Relaxed structures from a DFT study of a free-standing (110) film of 4 cation layers cut from polar orthorhombic (Pca21) Hf0.5Zr0.5O2; polar axis c, Hf and Zr in alternate planes, bare

They can include metastable forms, forms that only their symmetry keeps from distorting, and reference structures, such as a clean host or a free molecule. Many lattices were held, and may come from another functional. Learned potentials proposed many of the starting structures, and made any amorphous part.

A film (4 Hf, 16 O and 4 Zr atoms), relaxed in r2SCAN+rVV10:
24
Lattice="5.0607 0 0 0 7.2744 0 0 0 19.8" pbc="T T F"
O 2.897 0.88 7.017
O 0.07 5.287 7.017
O 2.505 5.368 7.144
O 0.435 1.73 7.534
Zr 1.266 3.659 7.455
Hf 1.34 7.011 7.529
O 3.085 3.294 8.326
Zr 3.762 1.4 8.736
Hf 3.825 5.255 8.678
O 5.052 6.924 9.131
O 0.537 4.065 9.221
O 2.517 6.942 9.22
O 5.046 1.827 10.578
O 3.067 4.702 10.577
O 2.521 1.844 10.668
Zr 1.232 0.094 11.063
Hf 1.295 3.513 11.12
O 0.554 5.475 11.472
Hf 3.87 1.758 12.27
Zr 3.796 5.108 12.343
O 2.97 7.038 12.261
O 5.035 3.401 12.654
O 0.37 0.618 12.781
O 2.601 3.48 12.783
